Relaxed structures from a DFT study of the reaction Ge2H6(g) → GeH3* + GeH3* (dissociative adsorption) at the two atoms of one dimer (bare Si and bare Si) on otherwise H-covered Si(001)-2×1, with one P atom just under the site

They can include metastable forms and reference structures, such as a clean host or a free molecule. Learned potentials proposed many of the starting structures, and made any amorphous part.

A slab (H46PSi111, net moment 1 μB), relaxed in r2SCAN+rVV10 with the first 64 atoms held:
158
Lattice="15.3748 0 0 0 15.3748 0 0 0 27.5" pbc="T T F"
H 1.922 0.789 6
H 5.766 0.789 6
H 9.609 0.789 6
H 13.453 0.789 6
H 1.922 3.055 6
H 5.766 3.055 6
H 9.609 3.055 6
H 13.453 3.055 6
H 1.922 4.633 6
H 5.766 4.633 6
H 9.609 4.633 6
H 13.453 4.633 6
H 1.922 6.899 6
H 5.766 6.899 6
H 9.609 6.899 6
H 13.453 6.899 6
H 1.922 8.476 6
H 5.766 8.476 6
H 9.609 8.476 6
H 13.453 8.476 6
H 1.922 10.742 6
H 5.766 10.742 6
H 9.609 10.742 6
H 13.453 10.742 6
H 1.922 12.32 6
H 5.766 12.32 6
H 9.609 12.32 6
H 13.453 12.32 6
H 1.922 14.586 6
H 5.766 14.586 6
H 9.609 14.586 6
H 13.453 14.586 6
Si 1.922 1.922 6.968
Si 5.766 1.922 6.968
Si 9.609 1.922 6.968
Si 13.453 1.922 6.968
Si 1.922 5.766 6.968
Si 5.766 5.766 6.968
Si 9.609 5.766 6.968
Si 13.453 5.766 6.968
Si 1.922 9.609 6.968
Si 5.766 9.609 6.968
Si 9.609 9.609 6.968
Si 13.453 9.609 6.968
Si 1.922 13.453 6.968
Si 5.766 13.453 6.968
Si 9.609 13.453 6.968
Si 13.453 13.453 6.968
Si 0 1.922 8.327
Si 3.844 1.922 8.327
Si 7.687 1.922 8.327
Si 11.531 1.922 8.327
Si 0 5.766 8.327
Si 3.844 5.766 8.327
Si 7.687 5.766 8.327
Si 11.531 5.766 8.327
Si 0 9.609 8.327
Si 3.844 9.609 8.327
Si 7.687 9.609 8.327
Si 11.531 9.609 8.327
Si 0 13.453 8.327
Si 3.844 13.453 8.327
Si 7.687 13.453 8.327
Si 11.531 13.453 8.327
Si 7.652 -0.001 9.682
Si 11.562 0 9.685
Si 15.336 0.001 9.686
Si 3.874 3.846 9.683
Si 7.653 3.841 9.672
Si 11.566 3.846 9.684
Si 15.342 3.846 9.687
Si 3.883 7.684 9.687
Si 7.661 7.689 9.68
Si 11.567 7.685 9.686
Si 15.346 7.686 9.687
Si 3.88 11.531 9.687
Si 7.654 11.533 9.683
Si 11.562 11.532 9.686
Si 15.338 11.531 9.687
Si 3.871 15.373 9.682
Si 9.6 3.835 10.948
Si 1.924 3.845 10.962
Si 1.93 7.688 10.961
Si 9.61 7.712 10.959
Si 1.922 11.529 10.956
Si 9.607 11.532 10.957
Si 1.917 15.373 10.958
Si 9.605 15.368 10.957
Si 13.447 0.003 11.134
Si 5.773 3.83 11.116
Si 13.451 3.848 11.131
Si 5.78 7.706 11.127
Si 13.456 7.693 11.128
Si 5.77 11.523 11.129
Si 13.449 11.529 11.132
Si 5.76 15.362 11.118
Si 9.626 5.771 12.244
Si 1.914 1.92 12.273
Si 9.602 1.917 12.264
Si 1.955 5.767 12.279
Si 1.927 9.61 12.277
Si 9.597 9.621 12.287
Si 1.918 13.451 12.274
Si 9.603 13.45 12.276
Si 5.748 1.909 12.511
Si 13.443 1.93 12.537
Si 5.803 5.761 12.502
Si 13.454 5.774 12.528
Si 5.795 9.613 12.549
Si 13.443 9.607 12.539
Si 5.767 13.446 12.528
Si 13.444 13.453 12.534
Si 7.774 1.93 13.738
P 7.842 5.831 13.679
Si 0.106 1.924 13.772
Si 3.728 1.916 13.763
Si 11.4 1.934 13.772
Si 0.126 5.77 13.767
Si 3.778 5.768 13.79
Si 11.412 5.805 13.778
Si 7.817 9.501 13.8
Si 0.111 9.606 13.767
Si 3.747 9.61 13.762
Si 11.409 9.601 13.778
Si 3.733 13.449 13.764
Si 7.794 13.432 13.775
Si 0.105 13.45 13.768
Si 11.411 13.451 13.775
Si 8.359 3.919 14.868
Si 10.627 7.694 14.911
Si 8.392 0.008 14.985
Si 10.8 0.006 14.987
Si 0.73 3.847 14.987
Si 3.141 3.839 14.989
Si 10.769 3.877 14.958
Si 0.733 7.689 14.989
Si 3.143 7.696 14.993
Si 0.72 11.528 14.986
Si 3.129 11.528 14.985
Si 8.39 11.48 14.984
Si 10.8 11.526 14.991
Si 0.715 15.373 14.987
Si 3.124 15.37 14.985
Si 8.217 7.599 15.233
H 7.738 4.102 16.211
H 0.183 -0.001 16.381
H 3.662 0.002 16.377
H 7.854 0.024 16.377
H 11.329 0.016 16.382
H 3.672 3.825 16.384
H 0.202 3.851 16.383
H 11.21 3.875 16.383
H 0.2 7.682 16.384
H 3.676 7.7 16.387
H 0.186 11.528 16.38
H 3.664 11.533 16.378
H 7.869 11.518 16.383
H 11.336 11.536 16.384

A slab (Ge2H52PSi111, net moment 1 μB), relaxed in r2SCAN+rVV10 with the first 64 atoms held:
166
Lattice="15.3748 0 0 0 15.3748 0 0 0 27.5" pbc="T T F"
H 1.922 0.789 6
H 5.766 0.789 6
H 9.609 0.789 6
H 13.453 0.789 6
H 1.922 3.055 6
H 5.766 3.055 6
H 9.609 3.055 6
H 13.453 3.055 6
H 1.922 4.633 6
H 5.766 4.633 6
H 9.609 4.633 6
H 13.453 4.633 6
H 1.922 6.899 6
H 5.766 6.899 6
H 9.609 6.899 6
H 13.453 6.899 6
H 1.922 8.476 6
H 5.766 8.476 6
H 9.609 8.476 6
H 13.453 8.476 6
H 1.922 10.742 6
H 5.766 10.742 6
H 9.609 10.742 6
H 13.453 10.742 6
H 1.922 12.32 6
H 5.766 12.32 6
H 9.609 12.32 6
H 13.453 12.32 6
H 1.922 14.586 6
H 5.766 14.586 6
H 9.609 14.586 6
H 13.453 14.586 6
Si 1.922 1.922 6.968
Si 5.766 1.922 6.968
Si 9.609 1.922 6.968
Si 13.453 1.922 6.968
Si 1.922 5.766 6.968
Si 5.766 5.766 6.968
Si 9.609 5.766 6.968
Si 13.453 5.766 6.968
Si 1.922 9.609 6.968
Si 5.766 9.609 6.968
Si 9.609 9.609 6.968
Si 13.453 9.609 6.968
Si 1.922 13.453 6.968
Si 5.766 13.453 6.968
Si 9.609 13.453 6.968
Si 13.453 13.453 6.968
Si 0 1.922 8.327
Si 3.844 1.922 8.327
Si 7.687 1.922 8.327
Si 11.531 1.922 8.327
Si 0 5.766 8.327
Si 3.844 5.766 8.327
Si 7.687 5.766 8.327
Si 11.531 5.766 8.327
Si 0 9.609 8.327
Si 3.844 9.609 8.327
Si 7.687 9.609 8.327
Si 11.531 9.609 8.327
Si 0 13.453 8.327
Si 3.844 13.453 8.327
Si 7.687 13.453 8.327
Si 11.531 13.453 8.327
Si 7.651 -0.001 9.68
Si 11.563 0 9.685
Si 15.336 0.001 9.686
Si 3.873 3.846 9.682
Si 7.655 3.84 9.671
Si 11.568 3.846 9.686
Si 15.342 3.846 9.688
Si 3.88 7.684 9.686
Si 7.661 7.689 9.678
Si 11.568 7.685 9.687
Si 15.346 7.686 9.688
Si 3.878 11.531 9.686
Si 7.656 11.533 9.682
Si 11.564 11.532 9.687
Si 15.338 11.531 9.688
Si 3.869 15.373 9.681
Si 9.601 3.834 10.947
Si 1.924 3.846 10.963
Si 1.929 7.688 10.964
Si 9.609 7.712 10.957
Si 1.921 11.529 10.957
Si 9.608 11.532 10.956
Si 1.916 15.373 10.959
Si 9.603 15.368 10.953
Si 13.448 0.002 11.135
Si 5.774 3.828 11.112
Si 13.453 3.851 11.136
Si 5.779 7.706 11.123
Si 13.456 7.693 11.133
Si 5.77 11.526 11.124
Si 13.45 11.526 11.137
Si 5.759 15.362 11.115
Si 9.624 5.771 12.242
Si 1.914 1.92 12.274
Si 9.6 1.916 12.261
Si 1.955 5.766 12.283
Si 1.925 9.611 12.279
Si 9.596 9.622 12.286
Si 1.917 13.45 12.275
Si 9.601 13.451 12.273
Si 5.746 1.908 12.508
Si 13.444 1.93 12.538
Si 5.805 5.759 12.494
Si 13.455 5.777 12.539
Si 5.796 9.616 12.539
Si 5.765 13.448 12.525
Si 13.445 13.452 12.535
Si 13.443 9.604 12.55
Si 7.771 1.927 13.734
P 7.839 5.829 13.674
Si 0.107 1.926 13.776
Si 3.729 1.916 13.762
Si 11.399 1.932 13.768
Si 0.13 5.77 13.78
Si 3.787 5.764 13.785
Si 11.405 5.804 13.782
Si 7.813 9.503 13.793
Si 0.114 9.605 13.779
Si 3.753 9.616 13.754
Si 11.403 9.602 13.785
Si 0.106 13.449 13.772
Si 7.791 13.434 13.772
Si 3.733 13.45 13.763
Si 11.408 13.453 13.77
Si 8.354 3.916 14.864
Si 10.599 7.693 14.906
Si 8.39 0.008 14.983
Si 10.798 0.006 14.985
Si 0.736 3.846 14.994
Si 3.147 3.839 14.989
Si 10.761 3.871 14.954
Si 0.77 7.689 14.988
Si 3.175 7.697 14.982
Si 0.725 11.529 14.993
Si 3.134 11.529 14.985
Si 8.383 11.481 14.98
Si 10.791 11.532 14.988
Si 0.717 15.373 14.989
Si 3.125 15.37 14.985
Si 8.191 7.599 15.229
H 13.386 5.902 16.119
H 13.407 9.416 16.131
H 7.732 4.1 16.206
H 0.186 0 16.384
H 3.665 0.002 16.377
H 7.851 0.023 16.375
H 11.328 0.015 16.38
H 0.215 3.845 16.393
H 3.679 3.826 16.384
H 11.195 3.853 16.381
H 0.283 7.684 16.4
H 3.706 7.704 16.376
H 0.195 11.53 16.389
H 3.674 11.533 16.376
H 7.862 11.518 16.38
H 11.321 11.562 16.382
Ge 13.138 6.456 17.523
Ge 13.109 8.862 17.524
H 11.812 5.9 18.029
H 11.744 9.381 17.963
H 14.26 5.939 18.423
H 14.173 9.402 18.478

A slab (Ge2H52PSi111, net moment 1 μB), relaxed in r2SCAN+rVV10 with the first 64 atoms held:
166
Lattice="15.3748 0 0 0 15.3748 0 0 0 27.5" pbc="T T F"
H 1.922 0.789 6
H 5.766 0.789 6
H 9.609 0.789 6
H 13.453 0.789 6
H 1.922 3.055 6
H 5.766 3.055 6
H 9.609 3.055 6
H 13.453 3.055 6
H 1.922 4.633 6
H 5.766 4.633 6
H 9.609 4.633 6
H 13.453 4.633 6
H 1.922 6.899 6
H 5.766 6.899 6
H 9.609 6.899 6
H 13.453 6.899 6
H 1.922 8.476 6
H 5.766 8.476 6
H 9.609 8.476 6
H 13.453 8.476 6
H 1.922 10.742 6
H 5.766 10.742 6
H 9.609 10.742 6
H 13.453 10.742 6
H 1.922 12.32 6
H 5.766 12.32 6
H 9.609 12.32 6
H 13.453 12.32 6
H 1.922 14.586 6
H 5.766 14.586 6
H 9.609 14.586 6
H 13.453 14.586 6
Si 1.922 1.922 6.968
Si 5.766 1.922 6.968
Si 9.609 1.922 6.968
Si 13.453 1.922 6.968
Si 1.922 5.766 6.968
Si 5.766 5.766 6.968
Si 9.609 5.766 6.968
Si 13.453 5.766 6.968
Si 1.922 9.609 6.968
Si 5.766 9.609 6.968
Si 9.609 9.609 6.968
Si 13.453 9.609 6.968
Si 1.922 13.453 6.968
Si 5.766 13.453 6.968
Si 9.609 13.453 6.968
Si 13.453 13.453 6.968
Si 0 1.922 8.327
Si 3.844 1.922 8.327
Si 7.687 1.922 8.327
Si 11.531 1.922 8.327
Si 0 5.766 8.327
Si 3.844 5.766 8.327
Si 7.687 5.766 8.327
Si 11.531 5.766 8.327
Si 0 9.609 8.327
Si 3.844 9.609 8.327
Si 7.687 9.609 8.327
Si 11.531 9.609 8.327
Si 0 13.453 8.327
Si 3.844 13.453 8.327
Si 7.687 13.453 8.327
Si 11.531 13.453 8.327
Si 7.652 -0.001 9.681
Si 11.562 0 9.685
Si 15.336 0 9.686
Si 3.873 3.846 9.683
Si 7.654 3.841 9.671
Si 11.567 3.846 9.686
Si 15.341 3.846 9.688
Si 3.881 7.684 9.687
Si 7.661 7.689 9.679
Si 11.568 7.684 9.687
Si 15.346 7.686 9.688
Si 3.879 11.531 9.686
Si 7.656 11.534 9.682
Si 11.564 11.533 9.686
Si 15.338 11.531 9.687
Si 3.87 15.373 9.682
Si 9.6 3.834 10.947
Si 1.923 3.846 10.964
Si 1.929 7.687 10.964
Si 9.609 7.71 10.958
Si 1.921 11.53 10.956
Si 9.608 11.533 10.956
Si 1.917 15.373 10.958
Si 9.604 15.366 10.955
Si 13.448 0.002 11.134
Si 5.773 3.828 11.113
Si 13.452 3.851 11.135
Si 5.779 7.706 11.125
Si 13.456 7.692 11.131
Si 5.77 11.526 11.125
Si 13.449 11.527 11.135
Si 5.76 15.362 11.117
Si 9.625 5.77 12.246
Si 1.914 1.921 12.274
Si 9.599 1.915 12.26
Si 1.953 5.767 12.284
Si 1.926 9.611 12.277
Si 9.595 9.621 12.283
Si 9.604 13.449 12.277
Si 1.918 13.451 12.274
Si 5.747 1.909 12.51
Si 13.445 1.929 12.535
Si 5.803 5.758 12.496
Si 13.454 5.776 12.538
Si 5.795 9.617 12.54
Si 13.443 9.604 12.543
Si 5.767 13.447 12.528
Si 13.445 13.452 12.535
Si 7.773 1.929 13.738
P 7.839 5.829 13.677
Si 0.107 1.926 13.775
Si 3.729 1.917 13.763
Si 11.4 1.93 13.763
Si 0.127 5.772 13.781
Si 3.783 5.765 13.787
Si 11.407 5.806 13.785
Si 7.813 9.504 13.791
Si 0.113 9.606 13.773
Si 3.752 9.614 13.756
Si 11.406 9.598 13.779
Si 3.734 13.45 13.764
Si 7.794 13.432 13.775
Si 11.411 13.449 13.777
Si 0.106 13.45 13.77
Si 8.359 3.918 14.87
Si 10.598 7.697 14.903
Si 0.717 -0.001 14.988
Si 8.392 0.008 14.985
Si 10.8 0.006 14.986
Si 0.734 3.847 14.994
Si 3.145 3.839 14.99
Si 10.768 3.868 14.952
Si 0.758 7.692 14.99
Si 3.165 7.697 14.986
Si 0.722 11.529 14.989
Si 3.131 11.528 14.985
Si 8.388 11.478 14.983
Si 10.799 11.522 14.992
Si 3.125 15.37 14.985
Si 8.191 7.602 15.228
H 7.739 4.101 16.213
H 13.35 5.903 16.279
H 0.185 0 16.383
H 3.664 0.003 16.377
H 7.855 0.024 16.378
H 11.33 0.023 16.381
H 0.213 3.844 16.392
H 3.679 3.825 16.384
H 11.22 3.837 16.373
H 0.261 7.695 16.396
H 3.696 7.703 16.381
H 0.189 11.529 16.384
H 3.669 11.532 16.378
H 7.865 11.514 16.381
H 11.337 11.523 16.385
H 13.054 8.164 17.237
H 9.851 5.979 17.606
Ge 13.07 6.675 17.57
H 14.232 6.411 18.528
Ge 11.015 5.963 18.59
H 11.182 4.544 19.125
H 10.679 6.881 19.761
